Relaxed structures from a DFT study of interstitial H near the interface of SiO2 on Si(110)

They can include metastable forms and reference structures, such as a clean host or a free molecule. Learned potentials proposed many of the starting structures, and made any amorphous part.

A periodic cell (H7O73Si152, net moment 1 μB), relaxed in r2SCAN:
232
Lattice="10.8886 0 0 0 11.5491 0 -0.1241 0.8352 31.0585" pbc="T T T"
Si 7.881 2.128 0.622
Si 1.503 4.1 0.568
Si 7.936 6.04 0.632
Si 1.517 0.318 0.66
Si 2.848 6.043 0.689
Si 1.421 7.898 0.672
Si 2.72 9.856 0.725
Si 6.592 0.173 0.831
Si 2.898 2.208 0.79
Si 6.677 8.006 0.846
Si 8.052 9.902 0.811
Si 6.635 4.105 0.851
Si 9.471 2.18 2.42
Si 0.004 4.094 2.448
Si 9.495 6.018 2.443
Si 10.873 0.281 2.494
Si 10.861 7.935 2.544
Si 9.52 9.886 2.621
Si 4.054 6.028 2.702
Si 3.987 9.861 2.708
Si 5.334 0.227 2.773
Si 4.049 2.191 2.8
Si 5.385 4.105 2.795
Si 5.381 7.971 2.773
Si 8.171 2.18 4.45
Si 1.284 0.265 4.5
Si 1.278 4.11 4.476
Si 8.178 6.028 4.461
Si 1.283 7.945 4.524
Si 6.812 0.256 4.58
Si 2.623 2.188 4.622
Si 6.83 4.109 4.602
Si 2.64 6.028 4.562
Si 6.822 7.956 4.601
Si 2.62 9.876 4.585
Si 8.17 9.883 4.563
Si 9.498 2.191 6.413
Si 10.849 4.117 6.429
Si 9.495 6.043 6.426
Si 5.422 0.269 6.484
Si 10.852 0.266 6.455
Si 4.057 2.201 6.492
Si 5.431 4.119 6.495
Si 4.056 6.042 6.458
Si 5.423 7.964 6.495
Si 10.853 7.958 6.473
Si 4.052 9.895 6.47
Si 9.506 9.891 6.491
Si 1.346 4.13 8.348
Si 1.354 0.279 8.37
Si 6.782 0.28 8.401
Si 2.705 2.204 8.41
Si 8.138 2.201 8.35
Si 6.785 4.129 8.408
Si 2.709 6.049 8.387
Si 8.135 6.054 8.36
Si 1.355 7.976 8.384
Si 6.78 7.981 8.417
Si 2.711 9.9 8.407
Si 8.137 9.901 8.405
Si -0.006 0.284 10.298
Si 5.431 0.284 10.328
Si 4.072 2.212 10.325
Si 9.52 2.21 10.263
Si -0.014 4.139 10.274
Si 5.432 4.135 10.332
Si 4.076 6.063 10.308
Si 9.518 6.069 10.273
Si -0.001 7.985 10.315
Si 5.435 7.986 10.349
Si 4.074 9.91 10.336
Si 9.528 9.909 10.305
Si 2.701 2.218 12.235
Si 8.164 2.213 12.192
Si 6.812 4.147 12.237
Si 1.352 4.154 12.197
Si 2.718 6.071 12.226
Si 8.168 6.073 12.206
Si 8.181 9.915 12.234
Si 1.354 11.838 12.23
Si 6.813 11.832 12.232
Si 1.358 7.997 12.25
Si 6.81 8.005 12.267
Si 2.718 9.918 12.269
Si 4.1 2.21 14.127
Si 9.548 2.216 14.092
Si 0.001 4.148 14.121
Si 4.113 6.095 14.126
Si 9.528 6.085 14.124
Si 5.441 4.139 14.155
Si 0.008 8 14.192
Si 5.444 8.021 14.201
Si 4.067 9.931 14.218
Si 9.528 9.918 14.171
Si 0.008 11.841 14.165
Si 5.448 11.847 14.152
Si 1.494 4.131 15.947
Si 8.236 2.223 16.023
Si 2.753 6.089 16.028
Si 8.1 6.079 15.995
Si 2.809 2.192 16.075
Si 6.814 4.121 16.065
Si 8.107 9.934 16.055
Si 1.362 11.875 16.105
Si 6.806 11.879 16.072
Si 1.34 7.994 16.154
Si 6.734 8.018 16.182
Si 2.708 9.926 16.179
Si 0.198 4.211 17.837
Si 9.527 5.957 17.814
Si 9.665 2.345 17.913
Si 4.156 2.211 18.027
Si 5.5 4.135 18.032
Si 4.066 6.006 17.968
Si 10.709 7.984 17.996
Si 9.449 9.986 17.953
Si -0.015 11.842 18.033
Si 5.491 11.822 18.029
Si 5.315 7.965 18.143
Si 4.018 9.998 18.173
O 8.626 2.764 19.137
H 3.248 2.223 19.216
O 8.651 5.524 19.162
O 1.019 4.356 19.284
O 3.123 5.971 19.325
O 6.417 4.157 19.424
O 8.58 10.116 19.366
O 0.874 11.629 19.417
O 6.463 11.734 19.37
O 6.141 7.691 19.575
O 3.138 10.281 19.567
Si 8.007 4.144 19.719
Si 1.918 5.354 20.188
Si 0.286 7.929 20.278
Si 7.476 10.86 20.267
Si 1.768 10.66 20.354
O 1.051 6.579 20.791
O 1.043 9.28 20.789
H 9.85 7.935 20.934
Si 6.152 8.193 21.099
O 6.709 9.712 21.122
O 8.369 4.09 21.282
O 8.145 11.879 21.345
O 2.504 4.522 21.441
O 4.667 8.218 21.774
O 1.938 11.441 21.766
O 7.016 7.201 22.075
O 4.959 3.963 22.345
O 3.086 2.103 22.363
Si 3.359 3.693 22.489
Si 8.752 4.588 22.742
Si 7.719 0.817 22.822
O 6.622 1.994 22.802
O 9.216 6.144 22.824
Si 2.096 0.973 22.943
O 9.968 3.714 23.349
Si 8.12 7.258 23.271
Si 6.092 3.403 23.368
Si 4.474 8.327 23.373
O 0.716 1.661 23.472
O 8.447 8.849 23.465
O 7.371 4.369 23.588
O 7.035 11.148 23.599
O 9.023 1.274 23.659
O 3.244 9.293 23.744
H 0.414 9.608 23.903
Si 10.227 2.271 24.014
O 2.936 4.062 24.026
O 4.115 6.859 23.985
O 5.843 8.896 24.042
Si 7.248 9.687 24.208
O 2.7 11.778 24.259
O 0.826 9.924 24.711
Si 2.414 10.25 24.743
O 5.343 3.264 24.817
O 7.799 6.82 24.824
Si 3.903 3.819 25.303
Si 3.591 6.697 25.513
O 1.985 6.915 25.606
O 10.24 2.475 25.673
O 7.603 9.896 25.774
O 10.25 7.132 25.894
O 9.062 4.842 26.089
O 4.003 5.233 26.084
Si 8.781 6.45 26.059
O 3.227 2.696 26.267
O 2.861 10.052 26.291
H 6.681 12.237 26.261
O 4.333 7.85 26.351
Si 0.777 7.045 26.668
H 0.648 1.653 26.772
Si 9.441 3.435 26.765
Si 6.766 10.872 26.776
O 5.3 10.266 26.966
Si 4.054 9.273 27.068
O 8.109 2.764 27.392
O 8.106 6.98 27.42
O 1.274 1.37 27.493
O 1.016 8.313 27.628
Si 2.681 2.369 27.72
O 0.822 5.776 27.659
O 10.458 3.578 28.023
O 7.466 10.877 28.234
O 9.846 12.038 28.359
O 2.136 3.664 28.47
O 9.699 9.443 28.464
O 3.627 1.448 28.619
Si 0.749 4.511 28.626
O 7.264 4.9 28.648
O 3.826 8.89 28.622
Si 7.373 3.306 28.747
O 5.856 2.742 28.781
Si 7.357 6.499 28.768
O 5.863 7.125 28.832
Si 0.372 9.174 28.811
O 1.135 10.63 28.83
Si 0.49 12.091 28.821
Si 8.909 10.787 28.895
Si 4.726 7.975 29.629
Si 4.751 2.002 29.697
O 0.75 1.363 30.15
O 8.226 2.879 30.061
O 8.254 6.903 30.063
O 0.538 4.879 30.169
O 0.498 8.535 30.275
O 3.724 6.976 30.414
O 5.468 0.84 30.541
O 8.86 10.872 30.493
O 5.496 8.973 30.631
H 3.508 10.695 30.616
O 3.954 3.012 30.664
H 5.555 5.002 30.772

A periodic cell (H7O73Si152, charge -1), relaxed in r2SCAN:
232
Lattice="10.8886 0 0 0 11.5491 0 -0.1241 0.8352 31.0585" pbc="T T T"
Si 1.446 4.05 0.434
Si 1.488 0.294 0.597
Si 2.829 5.994 0.64
Si 7.955 6.094 0.644
Si 7.924 2.159 0.678
Si 1.428 7.867 0.669
Si 2.709 9.845 0.7
Si 6.616 0.209 0.837
Si 2.866 2.194 0.756
Si 8.06 9.924 0.791
Si 6.672 4.138 0.854
Si 6.673 8.035 0.859
Si 0.02 4.102 2.404
Si 0.003 0.282 2.487
Si 9.495 2.188 2.468
Si 9.512 6.028 2.452
Si 10.875 7.945 2.551
Si 9.529 9.895 2.613
Si 4.04 6.014 2.673
Si 3.978 9.871 2.69
Si 5.33 0.237 2.764
Si 4.034 2.199 2.774
Si 5.389 4.11 2.779
Si 5.356 7.974 2.767
Si 1.288 0.268 4.499
Si 8.176 2.182 4.468
Si 1.279 4.113 4.451
Si 2.646 6.029 4.548
Si 8.179 6.028 4.454
Si 1.292 7.951 4.529
Si 8.167 9.883 4.548
Si 6.805 0.257 4.575
Si 2.631 2.194 4.612
Si 6.824 4.107 4.597
Si 6.812 7.952 4.587
Si 2.629 9.884 4.579
Si 10.851 0.26 6.449
Si 9.496 2.182 6.426
Si 10.848 4.112 6.411
Si 9.492 6.036 6.421
Si 5.421 0.262 6.48
Si 4.053 2.189 6.488
Si 5.428 4.11 6.49
Si 4.053 6.029 6.451
Si 5.422 7.955 6.487
Si 10.851 7.954 6.469
Si 4.053 9.884 6.466
Si 9.499 9.882 6.482
Si 1.337 4.11 8.343
Si 1.344 0.258 8.371
Si 6.775 0.26 8.402
Si 2.702 2.187 8.404
Si 8.138 2.185 8.36
Si 6.777 4.11 8.41
Si 2.706 6.032 8.381
Si 8.135 6.037 8.355
Si 1.345 7.957 8.385
Si 6.772 7.959 8.415
Si 2.708 9.883 8.402
Si 8.135 9.883 8.399
Si 4.061 2.185 10.327
Si 9.51 2.183 10.278
Si -0.02 4.114 10.273
Si 5.424 4.111 10.332
Si 4.065 6.036 10.31
Si 9.508 6.04 10.272
Si -0.009 7.959 10.316
Si 5.427 7.961 10.348
Si 4.064 9.883 10.336
Si 9.515 9.88 10.309
Si -0.015 11.806 10.301
Si 5.423 11.808 10.326
Si 2.693 2.184 12.238
Si 8.155 2.182 12.205
Si 1.343 4.118 12.202
Si 6.798 4.112 12.243
Si 2.711 6.04 12.23
Si 8.158 6.041 12.202
Si 8.171 9.883 12.24
Si 1.341 11.801 12.237
Si 6.8 11.798 12.235
Si 1.347 7.963 12.258
Si 6.797 7.97 12.275
Si 2.711 9.886 12.269
Si 4.085 2.169 14.133
Si 9.537 2.18 14.106
Si -0.007 4.11 14.127
Si 9.52 6.046 14.115
Si 4.099 6.055 14.136
Si 5.429 4.099 14.163
Si -0.001 7.963 14.198
Si 5.436 7.98 14.214
Si 4.055 9.89 14.218
Si 9.516 9.878 14.178
Si -0.005 11.803 14.171
Si 5.438 11.808 14.154
Si 8.234 2.186 16.041
Si 1.479 4.095 15.96
Si 8.1 6.037 15.98
Si 2.74 6.055 16.036
Si 2.791 2.152 16.077
Si 6.806 4.081 16.07
Si 8.106 9.892 16.069
Si 1.342 11.836 16.115
Si 6.808 11.84 16.065
Si 1.322 7.957 16.167
Si 6.734 7.972 16.194
Si 2.696 9.888 16.173
Si 9.526 5.93 17.802
Si 0.196 4.179 17.864
Si 4.144 2.167 18.023
Si 9.655 2.318 17.951
Si 5.479 4.098 18.033
Si 4.059 5.977 17.974
Si 10.71 7.946 18.026
Si 9.439 9.947 17.982
Si 5.495 11.79 18.017
Si 4.036 9.955 18.147
Si -0.024 11.804 18.06
Si 5.325 7.925 18.167
O 8.606 2.768 19.143
O 8.581 5.521 19.092
H 3.236 2.167 19.208
O 1.036 4.317 19.288
O 3.106 5.952 19.311
O 6.477 11.724 19.336
O 6.388 4.124 19.413
O 8.556 10.085 19.37
O 0.901 11.574 19.402
O 3.163 10.238 19.521
O 6.121 7.68 19.602
Si 7.978 4.151 19.727
Si 1.943 5.298 20.218
Si 0.319 7.887 20.318
Si 7.469 10.865 20.286
Si 1.817 10.624 20.354
O 1.063 6.522 20.808
O 1.105 9.234 20.76
H 9.877 7.92 20.948
Si 6.136 8.198 21.137
O 6.67 9.727 21.108
O 8.363 4.183 21.26
O 8.149 11.898 21.315
O 2.581 4.451 21.416
O 2.067 11.426 21.711
O 4.649 8.226 21.791
O 7.023 7.227 22.093
O 3.256 2.046 22.333
O 5.041 3.961 22.341
Si 3.454 3.643 22.494
Si 8.783 4.641 22.742
Si 7.845 0.858 22.836
O 6.794 2.078 22.83
O 9.248 6.206 22.815
Si 2.172 0.978 22.894
O 0.816 1.766 23.224
O 9.991 3.721 23.228
Si 8.137 7.293 23.297
Si 6.176 3.451 23.405
Si 4.463 8.356 23.402
O 8.441 8.895 23.44
O 9.227 1.214 23.553
O 7.378 4.518 23.553
O 7.096 11.206 23.59
O 3.214 9.292 23.763
Si 10.363 2.307 23.96
O 2.994 4.019 24.008
O 4.132 6.879 24
O 5.836 8.972 24.019
Si 7.26 9.74 24.202
O 2.683 11.779 24.242
O 0.786 10.071 24.604
O 5.394 3.288 24.823
H 0.344 9.238 24.782
Si 2.381 10.27 24.757
O 7.84 6.897 24.851
H 8.337 2.87 25.34
Si 3.928 3.782 25.323
O 10.569 2.563 25.539
Si 3.607 6.688 25.529
O 2.005 6.939 25.64
O 7.604 9.928 25.77
O 10.289 7.211 25.919
O 4.008 5.22 26.074
Si 8.822 6.479 26.09
O 9.101 4.922 26.16
H 6.686 0.714 26.315
O 3.287 2.662 26.276
O 2.861 10.011 26.289
Si 9.292 3.282 26.447
O 4.372 7.834 26.366
Si 0.797 6.998 26.72
Si 6.774 10.888 26.798
O 5.307 10.268 26.969
Si 4.072 9.264 27.062
O 8.124 7.067 27.434
O 8.128 2.698 27.532
O 1.446 1.198 27.571
Si 2.652 2.262 27.697
O 0.835 5.722 27.669
O 1.041 8.262 27.699
O 10.378 3.499 27.844
O 7.48 10.832 28.255
O 9.887 11.968 28.33
O 2.098 3.578 28.451
Si 0.653 4.347 28.494
O 9.69 9.379 28.505
O 3.795 1.534 28.6
O 3.859 8.876 28.626
Si 0.561 12.076 28.731
Si 7.541 3.354 28.843
O 7.472 4.96 28.791
Si 7.444 6.553 28.792
O 5.912 7.104 28.882
Si 0.363 9.132 28.858
Si 8.944 10.769 28.88
O 5.985 2.918 29.007
O 1.118 10.563 28.957
Si 4.756 7.963 29.623
Si 4.817 2.093 29.711
O 0.466 4.756 30.087
O 8.293 7.043 30.107
O 0.673 1.296 30.162
O 8.376 2.923 30.191
O 0.457 8.461 30.328
O 3.747 6.969 30.42
O 8.862 10.859 30.494
O 5.49 0.894 30.576
H 3.537 10.684 30.626
O 3.973 3.043 30.719
O 5.494 8.969 30.653
H 5.578 5.023 30.793

A periodic cell (H7O73Si152, charge +1), relaxed in r2SCAN:
232
Lattice="10.8886 0 0 0 11.5491 0 -0.1241 0.8352 31.0585" pbc="T T T"
Si 1.524 4.097 0.528
Si 1.535 0.317 0.648
Si 7.938 2.163 0.628
Si 7.965 6.08 0.631
Si 2.868 6.049 0.672
Si 1.425 7.89 0.698
Si 2.732 9.855 0.72
Si 2.918 2.208 0.778
Si 6.675 4.133 0.843
Si 8.092 9.919 0.81
Si 6.658 0.203 0.859
Si 6.699 8.036 0.854
Si 9.508 2.204 2.433
Si 0.036 4.116 2.431
Si 9.521 6.036 2.446
Si 0.012 0.298 2.492
Si -0.001 7.949 2.573
Si 9.555 9.901 2.623
Si 4.075 6.04 2.69
Si 4.007 9.879 2.702
Si 5.358 0.247 2.772
Si 4.07 2.209 2.793
Si 5.412 4.123 2.782
Si 5.395 7.99 2.771
Si 1.303 0.28 4.503
Si 8.19 2.194 4.452
Si 1.296 4.125 4.471
Si 8.195 6.038 4.458
Si 1.308 7.958 4.544
Si 6.826 0.269 4.585
Si 2.644 2.204 4.615
Si 6.842 4.12 4.6
Si 2.664 6.04 4.556
Si 6.835 7.966 4.598
Si 2.643 9.893 4.583
Si 8.186 9.896 4.556
Si 9.506 2.193 6.418
Si 10.856 4.123 6.423
Si 9.503 6.046 6.428
Si 5.429 0.273 6.484
Si 10.86 0.271 6.452
Si 4.063 2.2 6.494
Si 5.438 4.119 6.491
Si 4.065 6.039 6.46
Si 5.43 7.966 6.491
Si 10.86 7.964 6.479
Si 4.062 9.895 6.473
Si 9.512 9.893 6.49
Si 1.349 0.269 8.376
Si 6.778 0.27 8.406
Si 2.704 2.197 8.407
Si 8.139 2.195 8.352
Si 1.341 4.12 8.353
Si 6.782 4.119 8.412
Si 2.709 6.042 8.385
Si 8.135 6.047 8.359
Si 1.351 7.966 8.393
Si 6.775 7.969 8.421
Si 2.71 9.893 8.405
Si 8.136 9.893 8.401
Si 4.057 2.195 10.33
Si 9.507 2.192 10.273
Si -0.027 4.123 10.276
Si 5.419 4.12 10.331
Si 4.062 6.045 10.314
Si 9.504 6.049 10.278
Si -0.015 7.968 10.319
Si 5.421 7.971 10.35
Si 4.059 9.892 10.342
Si 9.512 9.89 10.311
Si -0.021 11.816 10.3
Si 5.417 11.818 10.327
Si 2.679 2.194 12.236
Si 8.142 2.19 12.197
Si 1.331 4.128 12.206
Si 6.788 4.121 12.242
Si 2.698 6.048 12.23
Si 8.145 6.05 12.206
Si 8.158 9.891 12.236
Si 1.331 11.811 12.238
Si 6.79 11.807 12.235
Si 1.336 7.971 12.26
Si 6.786 7.979 12.276
Si 2.698 9.895 12.271
Si 4.069 2.178 14.131
Si 9.52 2.187 14.098
Si -0.029 4.119 14.127
Si 4.083 6.063 14.137
Si 9.499 6.055 14.125
Si 5.418 11.817 14.149
Si 5.411 4.108 14.157
Si -0.023 7.97 14.195
Si 5.416 7.99 14.21
Si 4.038 9.899 14.223
Si 9.498 9.886 14.173
Si -0.024 11.811 14.168
Si 8.207 2.194 16.028
Si 1.455 4.101 15.958
Si 8.071 6.048 15.992
Si 2.713 6.059 16.032
Si 2.767 2.16 16.072
Si 6.782 4.09 16.065
Si 8.077 9.902 16.056
Si 1.322 11.843 16.112
Si 6.78 11.849 16.061
Si 1.3 7.962 16.16
Si 6.705 7.984 16.193
Si 2.667 9.893 16.175
Si 9.497 5.935 17.814
Si 9.63 2.322 17.928
Si 0.167 4.186 17.857
Si 4.113 2.178 18.018
Si 5.45 4.106 18.022
Si 4.024 5.979 17.972
Si 10.679 7.958 18.009
Si 9.416 9.958 17.959
Si -0.05 11.817 18.05
Si 5.448 11.793 18.002
Si 5.276 7.935 18.152
Si 3.985 9.97 18.159
O 8.578 2.751 19.132
O 8.586 5.511 19.135
H 3.208 2.184 19.209
O 0.99 4.331 19.299
O 3.088 5.943 19.329
O 6.416 11.701 19.336
O 6.362 4.13 19.41
O 8.528 10.08 19.354
O 0.851 11.608 19.421
O 6.077 7.667 19.594
O 3.123 10.273 19.552
Si 7.951 4.132 19.706
Si 1.889 5.33 20.208
Si 7.426 10.841 20.249
Si 0.272 7.919 20.294
Si 1.762 10.65 20.359
O 1.021 6.559 20.799
O 1.051 9.262 20.781
H 9.834 7.945 20.942
Si 6.1 8.186 21.114
O 6.661 9.702 21.115
O 8.3 4.107 21.265
O 8.084 11.886 21.296
O 2.482 4.506 21.46
O 4.618 8.235 21.797
O 1.968 11.443 21.753
O 6.962 7.201 22.096
O 3.103 2.1 22.39
O 4.948 3.992 22.36
Si 3.353 3.694 22.513
Si 8.741 4.602 22.712
Si 7.691 0.834 22.779
O 6.59 2.009 22.792
O 9.191 6.165 22.79
Si 2.079 0.98 22.933
O 9.982 3.736 23.255
Si 8.095 7.264 23.266
O 0.703 1.685 23.419
Si 6.092 3.425 23.371
Si 4.46 8.333 23.401
O 8.424 8.855 23.45
O 9.02 1.29 23.554
O 7.382 4.375 23.592
O 7.021 11.165 23.575
O 3.217 9.268 23.822
Si 10.206 2.293 23.95
O 4.127 6.859 24.009
O 5.826 8.921 24.05
O 2.935 4.065 24.053
Si 7.237 9.71 24.19
O 2.652 11.788 24.275
H 0.374 9.191 24.476
O 0.774 10.042 24.662
O 5.359 3.307 24.831
O 7.815 6.829 24.827
Si 2.371 10.265 24.751
Si 3.913 3.835 25.323
Si 3.584 6.715 25.529
O 10.132 2.507 25.572
O 1.978 6.961 25.609
O 7.6 9.923 25.755
O 10.273 7.129 25.919
O 9.065 4.863 26.136
O 3.979 5.252 26.115
Si 8.787 6.458 26.067
H 6.7 0.729 26.25
O 3.289 2.683 26.291
O 2.814 10.143 26.342
O 4.292 7.905 26.354
Si 9.444 3.409 26.727
Si 0.791 6.979 26.701
Si 6.772 10.908 26.752
O 5.288 10.323 26.926
H 1.873 11.844 27.029
Si 4.048 9.33 27.073
O 8.112 2.774 27.403
O 8.115 7.031 27.415
O 1.522 1.083 27.518
O 0.907 5.65 27.598
Si 2.773 2.281 27.732
O 0.999 8.205 27.728
O 10.468 3.501 27.992
O 7.474 10.89 28.214
O 9.893 11.997 28.336
O 2.105 3.488 28.514
O 9.672 9.403 28.481
O 3.797 1.428 28.614
Si 0.762 4.41 28.597
O 3.859 8.947 28.631
O 7.357 4.945 28.69
Si 7.449 3.349 28.771
Si 7.392 6.547 28.771
O 5.884 7.147 28.836
Si 0.524 12.021 28.831
O 5.927 2.824 28.856
Si 0.324 9.095 28.873
O 1.117 10.534 28.899
Si 8.914 10.781 28.876
Si 4.754 8.01 29.624
Si 4.84 2.026 29.725
O 0.766 1.335 30.138
O 8.308 2.91 30.084
O 0.567 4.852 30.13
O 8.278 6.98 30.069
O 3.741 7.015 30.404
O 0.424 8.492 30.354
O 8.867 10.888 30.476
O 5.552 0.861 30.568
O 5.526 8.999 30.635
H 3.526 10.702 30.616
O 3.987 3.005 30.677
H 5.588 5.024 30.77

A periodic cell (H7O73Si152, charge +1), relaxed in r2SCAN:
232
Lattice="10.8886 0 0 0 11.5491 0 -0.1241 0.8352 31.0585" pbc="T T T"
Si 1.49 0.324 0.6
Si 7.89 2.147 0.621
Si 1.516 4.117 0.56
Si 7.947 6.065 0.628
Si 2.86 6.062 0.682
Si 1.429 7.915 0.659
Si 2.72 9.879 0.697
Si 6.594 0.196 0.82
Si 2.887 2.21 0.765
Si 6.649 4.127 0.844
Si 6.685 8.03 0.835
Si 8.058 9.929 0.794
Si 9.485 2.196 2.416
Si 0.01 4.115 2.436
Si 9.506 6.04 2.439
Si -0.003 0.297 2.475
Si 10.87 7.959 2.535
Si 9.527 9.908 2.61
Si 4.064 6.05 2.695
Si 3.985 9.882 2.687
Si 5.333 0.247 2.759
Si 4.041 2.206 2.781
Si 5.383 4.121 2.78
Si 5.385 7.997 2.76
Si 8.174 2.195 4.44
Si 1.284 0.279 4.491
Si 1.278 4.126 4.471
Si 8.179 6.042 4.451
Si 1.284 7.963 4.521
Si 6.809 0.27 4.57
Si 2.625 2.203 4.611
Si 6.826 4.121 4.59
Si 2.643 6.045 4.552
Si 6.821 7.972 4.591
Si 2.625 9.894 4.572
Si 8.174 9.9 4.551
Si 10.848 0.273 6.445
Si 9.492 2.194 6.409
Si 10.842 4.125 6.422
Si 9.489 6.049 6.423
Si 5.416 0.274 6.474
Si 4.05 2.201 6.486
Si 5.425 4.121 6.484
Si 4.05 6.042 6.454
Si 5.417 7.969 6.484
Si 10.847 7.967 6.466
Si 4.047 9.896 6.463
Si 9.5 9.896 6.486
Si 8.129 2.196 8.346
Si 1.34 0.271 8.369
Si 6.768 0.271 8.399
Si 2.696 2.199 8.404
Si 1.332 4.122 8.35
Si 6.771 4.121 8.407
Si 2.7 6.044 8.383
Si 8.126 6.049 8.357
Si 1.341 7.968 8.383
Si 6.764 7.971 8.414
Si 2.701 9.894 8.399
Si 8.127 9.895 8.398
Si 4.053 2.196 10.328
Si 9.5 2.193 10.268
Si -0.033 4.124 10.275
Si 5.415 4.121 10.331
Si 4.056 6.046 10.312
Si 9.498 6.05 10.277
Si -0.02 7.969 10.314
Si 5.416 7.972 10.346
Si 4.053 9.893 10.336
Si 9.506 9.891 10.308
Si -0.026 11.818 10.296
Si 5.412 11.819 10.325
Si 2.678 2.194 12.237
Si 8.141 2.19 12.196
Si 1.328 4.128 12.204
Si 6.787 4.122 12.244
Si 2.696 6.049 12.23
Si 8.146 6.05 12.21
Si 8.159 9.892 12.238
Si 1.328 11.812 12.233
Si 6.788 11.807 12.235
Si 1.333 7.972 12.257
Si 6.786 7.98 12.271
Si 2.695 9.895 12.268
Si 4.072 2.178 14.132
Si 9.521 2.188 14.099
Si -0.025 4.119 14.128
Si 4.084 6.063 14.136
Si 9.5 6.054 14.134
Si 5.413 4.108 14.162
Si -0.018 7.97 14.199
Si 5.418 7.989 14.204
Si 4.04 9.898 14.218
Si 9.501 9.886 14.177
Si -0.021 11.812 14.167
Si 5.42 11.817 14.153
Si 8.208 2.194 16.03
Si 1.465 4.1 15.957
Si 8.071 6.045 16.004
Si 2.726 6.057 16.04
Si 2.78 2.161 16.079
Si 6.782 4.088 16.077
Si 8.078 9.902 16.062
Si 1.335 11.843 16.105
Si 6.782 11.849 16.07
Si 1.31 7.96 16.165
Si 6.707 7.983 16.187
Si 2.679 9.893 16.176
Si 0.172 4.184 17.849
Si 9.5 5.929 17.824
Si 9.641 2.315 17.922
Si 4.125 2.178 18.033
Si 5.47 4.103 18.05
Si 4.039 5.977 17.983
Si 10.679 7.955 18.009
Si 9.422 9.959 17.962
Si -0.039 11.812 18.035
Si 5.468 11.797 18.023
Si 5.289 7.937 18.147
Si 4 9.97 18.161
O 8.606 2.732 19.148
H 3.216 2.179 19.22
O 8.619 5.494 19.168
O 0.994 4.329 19.294
O 3.09 5.952 19.332
O 6.394 4.119 19.437
O 8.558 10.101 19.375
O 0.858 11.602 19.41
O 6.441 11.716 19.362
O 6.114 7.683 19.58
O 3.13 10.263 19.551
Si 7.985 4.112 19.728
Si 1.887 5.333 20.201
Si 0.267 7.916 20.292
Si 1.764 10.639 20.345
Si 7.45 10.849 20.27
O 1.013 6.555 20.799
O 1.048 9.258 20.775
H 9.832 7.942 20.948
Si 6.117 8.189 21.104
O 6.679 9.707 21.127
O 8.366 4.062 21.291
O 8.111 11.88 21.344
O 2.475 4.506 21.455
O 1.962 11.442 21.736
O 4.632 8.218 21.773
O 6.984 7.197 22.078
O 3.099 2.101 22.364
O 4.943 3.982 22.356
Si 3.346 3.695 22.506
Si 8.722 4.601 22.742
Si 7.68 0.819 22.816
O 6.605 2.011 22.808
O 9.192 6.152 22.814
Si 2.124 0.952 22.924
Si 8.094 7.269 23.263
O 0.726 1.66 23.438
Si 6.067 3.416 23.384
O 9.948 3.734 23.378
Si 4.436 8.326 23.374
O 8.412 8.858 23.459
O 7.354 4.378 23.597
O 7.01 11.16 23.611
O 9.002 1.282 23.651
O 3.188 9.266 23.75
Si 10.228 2.256 23.902
O 2.916 4.049 24.042
O 4.109 6.851 23.985
O 5.805 8.913 24.033
Si 7.213 9.692 24.21
O 2.706 11.777 24.252
H 0.346 9.261 24.503
O 0.777 10.112 24.604
Si 2.385 10.258 24.742
O 5.327 3.274 24.83
O 7.8 6.83 24.823
Si 3.877 3.803 25.331
Si 3.595 6.697 25.517
O 1.988 6.954 25.608
O 10.264 2.474 25.677
O 7.579 9.891 25.773
O 10.271 7.15 25.875
Si 8.796 6.479 26.046
O 9.088 4.856 26.056
O 3.978 5.231 26.092
H 0.047 1.93 26.177
O 3.217 2.682 26.281
O 4.352 7.846 26.35
O 2.843 10.018 26.28
H 6.687 12.24 26.264
Si 0.789 7.041 26.683
Si 9.408 3.508 26.837
Si 6.754 10.874 26.784
O 5.281 10.283 26.959
Si 4.051 9.27 27.059
O 8.091 2.784 27.387
O 8.138 6.988 27.418
O 1.256 1.377 27.488
O 0.834 5.75 27.631
O 0.996 8.304 27.648
Si 2.605 2.291 27.708
O 10.444 3.606 28.047
O 7.456 10.871 28.239
O 9.835 12.039 28.318
O 2.143 3.639 28.476
O 9.68 9.439 28.476
O 3.637 1.446 28.617
Si 0.789 4.503 28.63
O 7.303 4.919 28.64
O 3.828 8.884 28.615
Si 0.511 12.13 28.727
O 5.844 2.784 28.779
Si 7.355 3.325 28.76
Si 7.378 6.52 28.767
O 5.883 7.137 28.829
Si 0.358 9.193 28.821
O 1.113 10.636 28.832
Si 8.913 10.807 28.882
Si 4.739 7.984 29.621
Si 4.736 2.021 29.677
O 0.69 1.346 30.132
O 8.221 2.889 30.059
O 8.271 6.923 30.065
O 0.558 4.913 30.161
O 0.489 8.539 30.283
O 3.745 6.984 30.418
O 5.483 0.876 30.53
O 8.859 10.902 30.484
O 5.506 8.988 30.621
H 3.523 10.704 30.602
O 3.961 3.03 30.668
H 5.576 5.02 30.759
